Relaxed surfaces of CdSAlAsSi3Ge3 (R3m)

Miller indices refer to the conventional cell with roughly a = 4.0 Å, c = 98.7 Å. A slab's termination, or an adsorbate's site, needn't be the most stable one. Unless it was free, the lattice is the bulk crystal's, which may come from another functional.

A (0001) slab (4 Al, 4 As, 4 Cd, 12 Ge, 4 S and 12 Si atoms), relaxed in r2SCAN with the first 30 atoms held:
40
Lattice="3.9609 0 0 0 6.8604 0 0 0 47.2324" pbc="T T F"
As 1.98 1.143 11.483
As 0 4.574 11.483
Si 1.98 1.143 13.865
Si 0 4.574 13.865
Ge 0 0 14.629
Ge 1.98 3.43 14.629
Si 0 0 17.035
Si 1.98 3.43 17.035
Ge 0 2.287 17.817
Ge 1.98 5.717 17.817
Si 0 2.287 20.223
Si 1.98 5.717 20.223
Ge 1.98 1.143 21.009
Ge 0 4.574 21.009
Si 1.98 1.143 23.415
Si 0 4.574 23.415
Ge 0 0 24.202
Ge 1.98 3.43 24.202
Si 0 0 26.608
Si 1.98 3.43 26.608
Ge 0 2.287 27.402
Ge 1.98 5.717 27.402
Si 0 2.287 29.805
Si 1.98 5.717 29.805
Ge 1.98 1.143 30.611
Ge 0 4.574 30.611
Cd 1.98 1.143 33.196
Cd 0 4.574 33.196
S 0 0 34.424
S 1.98 3.43 34.424
Cd 0 0.123 8.139
S 0 2.496 8.391
S 1.98 5.491 8.401
Al 0 2.309 10.549
Al 1.98 5.7 10.62
Al 1.98 3.338 36.633
Al 0 0.001 36.687
As 0 2.262 37.61
As 1.98 5.642 37.587
Cd 0 4.463 39.114

A (0001) slab (4 Al, 4 As, 4 Cd, 12 Ge, 4 S and 12 Si atoms), relaxed in r2SCAN with the first 26 atoms held:
40
Lattice="3.9609 0 0 0 6.8604 0 0 0 44.6475" pbc="T T F"
As 1.98 1.143 11.492
As 0 4.574 11.492
Cd 1.98 1.143 14.037
Cd 0 4.574 14.037
S 0 0 15.255
S 1.98 3.43 15.255
Al 0 0 17.486
Al 1.98 3.43 17.486
As 0 2.287 18.33
As 1.98 5.717 18.33
Si 0 2.287 20.712
Si 1.98 5.717 20.712
Ge 1.98 1.143 21.476
Ge 0 4.574 21.476
Si 1.98 1.143 23.882
Si 0 4.574 23.882
Ge 0 0 24.664
Ge 1.98 3.43 24.664
Si 0 0 27.07
Si 1.98 3.43 27.07
Ge 0 2.287 27.855
Ge 1.98 5.717 27.855
Si 0 2.287 30.262
Si 1.98 5.717 30.262
Ge 1.98 1.143 31.049
Ge 0 4.574 31.049
Cd 1.98 3.242 6.372
Cd 0 0.108 8.061
S 0 2.484 8.396
S 1.98 5.525 8.389
Al 0 2.306 10.622
Al 1.98 5.7 10.666
Si 1.98 1.143 33.46
Si 0 4.573 33.46
Ge 0 0 34.233
Ge 1.98 3.43 34.232
Si 0 0 36.664
Si 1.98 3.433 36.663
Ge 0 2.288 37.323
Ge 1.98 5.719 37.333

A (11-20) slab (12 Al, 12 As, 12 Cd, 36 Ge, 12 S and 36 Si atoms), relaxed in r2SCAN:
120
Lattice="6.8604 0 0 2.2868 32.8524 0 0 0 24.2821" pbc="T T F"
As 4.657 4.297 6.801
As 2.432 11.218 6.845
Ge 4.724 14.26 6.845
S 2.243 1.363 6.892
S 6.884 8.185 6.869
Ge 7.002 17.402 6.973
Ge 2.381 20.586 7.006
Ge 4.621 23.769 7.018
Ge 6.884 26.911 6.978
Cd 4.798 6.771 7.415
Al 2.547 3.453 7.544
Ge 8.859 30.39 7.498
Cd 0.178 0.088 7.557
Al 7.214 10.251 7.56
Si 2.702 13.381 7.754
Si 4.946 16.466 7.769
Si 7.178 19.645 7.789
Si 2.549 22.841 7.791
Si 4.793 26.026 7.782
Si 6.91 29.146 7.831
Cd 1.123 7.055 8.903
Cd 3.319 0.198 8.987
Al 5.578 3.662 8.989
Al 3.38 10.43 8.969
Si 5.61 13.638 9.045
As 1.039 4.476 9.127
S 3.431 8.15 9.085
Si 7.953 16.741 9.126
Si 3.366 19.914 9.144
S 5.588 1.396 9.173
As 5.692 11.225 9.16
Ge 1.082 14.325 9.207
Ge 3.38 17.507 9.207
Ge 5.632 20.719 9.214
Si 5.618 23.125 9.16
Ge 7.883 23.929 9.217
Si 7.863 26.338 9.167
Ge 3.277 27.115 9.235
Ge 5.533 30.454 9.233
Si 3.31 29.502 9.26
S 2.166 1.387 11.049
As 4.501 4.444 11.082
S 6.852 8.117 11.053
As 2.291 11.161 11.082
Ge 4.538 14.302 11.107
Ge 6.835 17.489 11.127
Ge 2.244 20.683 11.134
Ge 6.743 27.147 11.139
Cd 6.717 0.195 11.236
Al 2.185 3.653 11.167
Cd 4.504 7.023 11.173
Al 6.834 10.375 11.165
Si 2.245 13.553 11.181
Si 4.549 16.711 11.179
Si 6.821 19.898 11.175
Si 2.227 23.094 11.169
Ge 4.501 23.899 11.151
Si 4.475 26.309 11.195
Si 6.754 29.562 11.162
Ge 2.148 30.439 11.18
Cd 3.287 0.195 13.047
Al 5.615 3.653 13.115
Cd 1.074 7.023 13.109
Al 3.404 10.375 13.117
Si 5.676 13.553 13.101
Si 7.979 16.711 13.104
Si 3.391 19.898 13.107
Ge 5.674 20.683 13.148
Si 5.657 23.094 13.113
Ge 7.931 23.899 13.131
Si 7.905 26.309 13.087
Ge 3.313 27.147 13.143
Si 3.324 29.562 13.12
Ge 5.578 30.439 13.102
S 5.596 1.387 13.233
As 1.071 4.444 13.2
S 3.422 8.117 13.229
As 5.721 11.161 13.2
Ge 1.108 14.302 13.175
Ge 3.405 17.489 13.155
Ge 6.707 27.115 15.047
Si 6.74 29.502 15.022
Ge 8.964 30.454 15.049
S 2.158 1.396 15.109
As 2.261 11.225 15.122
Ge 4.512 14.325 15.075
Ge 6.81 17.507 15.075
Si 6.796 19.914 15.139
Ge 2.202 20.719 15.068
Si 2.188 23.125 15.122
Ge 4.453 23.929 15.065
Si 4.433 26.338 15.115
As 4.469 4.476 15.155
S 6.861 8.15 15.198
Si 2.18 13.638 15.237
Si 4.523 16.741 15.156
Cd 6.749 0.198 15.295
Al 2.147 3.662 15.293
Al 6.81 10.43 15.313
Cd 4.554 7.055 15.379
Si 6.133 13.381 16.528
Si 1.516 16.466 16.513
Si 3.748 19.645 16.494
Si 5.979 22.841 16.491
Si 8.223 26.026 16.501
Si 3.48 29.146 16.451
Cd 3.608 0.088 16.725
Al 5.977 3.453 16.738
Al 3.783 10.251 16.722
Ge 5.428 30.39 16.785
Cd 1.368 6.771 16.867
Ge 3.572 17.402 17.309
Ge 5.812 20.586 17.276
Ge 8.051 23.769 17.265
Ge 3.454 26.911 17.304
S 5.674 1.363 17.39
S 3.454 8.185 17.413
As 5.862 11.218 17.437
Ge 1.294 14.26 17.437
As 1.227 4.297 17.481

A (11-23) slab (12 Al, 12 As, 12 Cd, 36 Ge, 12 S and 36 Si atoms), relaxed in r2SCAN with the first 44 atoms held:
120
Lattice="6.8604 0 0 -1.1434 32.912 0 0 0 26.0964" pbc="T T F"
Si 4.574 26.015 10.951
Ge 0 26.808 10.999
Si 0 29.207 11.144
Ge 2.287 30.011 11.192
Cd 2.287 32.591 11.348
S 5.717 0.905 11.422
Al 5.717 3.135 11.556
As 1.143 3.973 11.607
Cd 1.143 6.513 11.76
S 3.43 7.729 11.833
Al 3.43 9.956 11.967
As 5.717 10.799 12.018
Si 5.717 13.176 12.161
Ge 1.143 13.939 12.207
Si 1.143 16.341 12.352
Ge 3.43 17.122 12.399
Si 3.43 19.523 12.544
Ge 5.717 20.307 12.591
Si 5.717 22.709 12.736
Ge 1.143 23.495 12.783
Si 1.143 25.896 12.928
Ge 3.43 26.688 12.976
Si 3.43 29.088 13.121
Ge 5.717 29.892 13.169
Cd 5.717 32.472 13.325
S 2.287 0.786 13.398
Al 2.287 3.016 13.533
As 4.574 3.854 13.583
Cd 4.574 6.394 13.737
S 0 7.61 13.81
Al 0 9.837 13.944
As 2.287 10.68 13.995
Si 2.287 13.057 14.138
Ge 4.574 13.82 14.184
Si 4.574 16.222 14.329
Ge 0 17.002 14.376
Si 0 19.404 14.521
Ge 2.287 20.188 14.568
Si 2.287 22.59 14.713
Ge 4.574 23.376 14.76
Si 4.574 25.777 14.905
Ge 0 26.569 14.953
Si 0 28.969 15.097
Ge 2.287 29.773 15.146
S 5.712 1.083 7.242
As 1.273 4.073 7.315
Si 0.12 28.478 7.505
S 3.473 7.988 7.655
Cd 2.466 32.651 7.663
As 5.885 11.051 7.778
Ge 1.813 30.108 7.759
Ge 1.327 14.123 7.942
Al 6.017 3.16 7.97
Cd 1.377 6.522 8.065
Ge 3.619 17.291 8.239
Al 3.794 10.037 8.405
Ge 5.9 20.474 8.451
Ge 1.162 23.871 8.541
Si 6.15 13.183 8.766
Si 0.972 26.464 8.825
Si 1.553 16.295 8.96
Ge -0.957 30.078 9.147
Si 3.812 19.502 9.165
Si 3.583 29.368 9.165
Cd 5.714 32.71 9.235
Si 6.068 22.729 9.316
S 2.261 1.023 9.419
Al 2.215 3.305 9.456
Ge 3.106 27.123 9.501
As 4.533 4.129 9.606
Cd 4.576 6.741 9.629
S 0.025 7.843 9.807
Al -0.049 10.137 9.868
As 2.268 10.937 10.04
Si 2.202 13.359 10.101
Ge 4.528 14.058 10.255
Si 4.543 16.478 10.347
Ge -0.029 17.244 10.441
Si -0.027 19.646 10.549
Ge 2.229 20.485 10.62
Si 2.145 22.906 10.662
Ge 4.463 23.625 10.807
Cd 2.308 32.387 15.415
S 5.786 0.575 15.507
Al 5.669 2.875 15.648
As 1.113 3.756 15.591
S 3.454 7.48 15.83
Cd 1.147 6.352 15.875
Al 3.385 9.762 16.047
As 5.701 10.58 15.975
Ge 1.1 13.704 16.139
Si 5.635 12.991 16.204
Si 1.111 16.118 16.337
Ge 3.401 16.889 16.338
Si 3.404 19.289 16.516
Ge 5.675 20.09 16.526
Si 3.768 28.67 16.578
Si 5.671 22.483 16.72
Ge 1.069 23.321 16.743
Si 0.968 25.728 16.928
Ge 3.271 26.41 16.916
Al 2.621 2.623 17.102
Cd -0.802 31.938 17.075
Ge -0.953 29.278 17.329
Cd 4.825 5.964 17.39
Al 0.371 9.494 17.489
Si 2.722 12.66 17.513
S 2.374 0.482 17.588
Si 4.989 15.774 17.692
As 4.735 3.451 17.855
Si 0.395 18.976 17.879
S 0.056 7.371 17.984
Si 2.679 22.229 18.09
As 2.463 10.424 18.233
Si 4.98 25.457 18.215
Ge 4.762 13.493 18.438
Ge 0.195 16.671 18.535
Ge 2.472 19.898 18.69
Ge -0.164 27.059 18.702
Ge 4.778 23.118 18.917

A (11-26) slab (12 Al, 12 As, 12 Cd, 36 Ge, 12 S and 36 Si atoms), relaxed in r2SCAN with the first 44 atoms held:
120
Lattice="6.8604 0 0 2.2868 33.0903 0 0 0 26.3267" pbc="T T F"
Si 6.86 28.813 11.122
Si 5.717 12.75 11.181
Ge 2.287 29.612 11.219
Ge 1.143 13.508 11.272
Cd 2.287 32.179 11.528
Si 1.143 15.897 11.56
S 2.287 0.307 11.675
Ge 3.43 16.674 11.654
Al 2.287 2.525 11.943
Si 3.43 19.062 11.942
As 4.574 3.359 12.043
Ge 5.717 19.842 12.036
Cd 4.574 5.886 12.348
Si 5.717 22.231 12.324
Ge 8.004 23.013 12.418
S 6.86 7.095 12.494
Si 8.004 25.401 12.706
Al 6.86 9.31 12.761
Ge 3.43 26.189 12.801
As 2.287 10.148 12.862
Si 2.287 12.513 13.147
Si 3.43 28.576 13.089
Ge 4.574 13.271 13.238
Ge 5.717 29.375 13.185
Si 4.574 15.66 13.526
Cd 5.717 31.942 13.494
S 5.717 0.07 13.641
Ge 6.86 16.437 13.62
Al 5.717 2.288 13.909
Si 6.86 18.825 13.908
As 1.143 3.122 14.009
Ge 2.287 19.605 14.002
Cd 1.143 5.649 14.314
Si 2.287 21.994 14.29
Ge 4.574 22.776 14.384
S 3.43 6.858 14.46
Al 3.43 9.073 14.727
Si 4.574 25.164 14.672
As 5.717 9.911 14.828
Ge 6.86 25.952 14.767
Si 5.717 12.276 15.113
Si 6.86 28.338 15.055
Ge 1.143 13.034 15.204
Ge 2.287 29.138 15.151
S 2.284 0.74 7.532
Si 7 28.273 7.475
As 4.694 3.758 7.786
Si 3.206 19.42 7.811
Ge 8.697 29.881 7.817
Cd 2.483 32.438 7.88
Si 1.475 15.36 7.997
Ge 8.047 23.598 8.148
S 6.879 7.655 8.336
Al 2.587 2.78 8.38
Ge 3.128 17.025 8.361
As 2.33 10.894 8.571
Ge 5.375 20.208 8.612
Cd 4.781 6.177 8.671
Si 7.834 26.171 8.688
Si 6.024 22.483 8.895
Al 7.16 9.725 9.094
Ge 4.772 13.584 9.128
Si 2.368 13.309 9.249
Si 3.587 29.038 9.179
Ge 5.894 29.78 9.18
Ge 3.131 26.766 9.4
Cd 5.72 32.414 9.421
Ge 6.979 16.707 9.593
S 5.692 0.549 9.683
Si 4.716 15.905 9.697
Al 5.652 2.835 9.852
Si 6.963 19.107 9.989
Ge 2.322 20.09 10.029
As 1.104 3.663 10.065
Cd 1.146 6.29 10.206
Si 2.11 22.508 10.253
S 3.425 7.426 10.463
Ge 4.437 23.235 10.478
Al 3.299 9.75 10.58
Si 4.616 25.589 10.795
As 5.668 10.379 10.893
Ge 6.868 26.452 10.885
Si 1.158 15.433 15.451
Ge 3.454 16.167 15.59
Cd 2.319 31.738 15.575
S 4.653 32.837 15.739
Si 3.42 18.552 15.876
Al 2.248 2.038 16.012
As 4.552 2.931 16.011
Ge 5.741 19.264 16.01
Si 5.69 21.688 16.294
Cd 4.602 5.515 16.444
Ge 7.935 22.568 16.365
S 6.908 6.645 16.493
Si 3.768 27.944 16.514
Si 7.823 24.971 16.687
Ge 3.268 25.665 16.717
Al 6.834 8.911 16.818
As 2.26 9.789 16.834
Ge 4.43 12.961 17.112
Si 2.174 12.196 17.154
Cd 6.072 31.192 17.209
Ge 5.908 28.513 17.303
Si 7.304 18.025 17.442
Al 6.063 1.712 17.45
Si 4.416 15.298 17.62
Ge 6.82 15.622 17.582
Si 2.676 21.362 17.649
S 8.104 32.632 17.799
Cd 1.441 5.046 17.948
Si 4.977 24.619 17.944
Ge 2.564 18.979 18.143
As 1.319 2.502 18.25
Al 3.811 8.644 18.288
Si 6.054 11.879 18.388
Ge 4.775 22.239 18.506
Ge 6.69 26.195 18.536
S 3.523 6.478 18.596
As 5.924 9.58 19.016
Ge 0.968 13.408 18.964
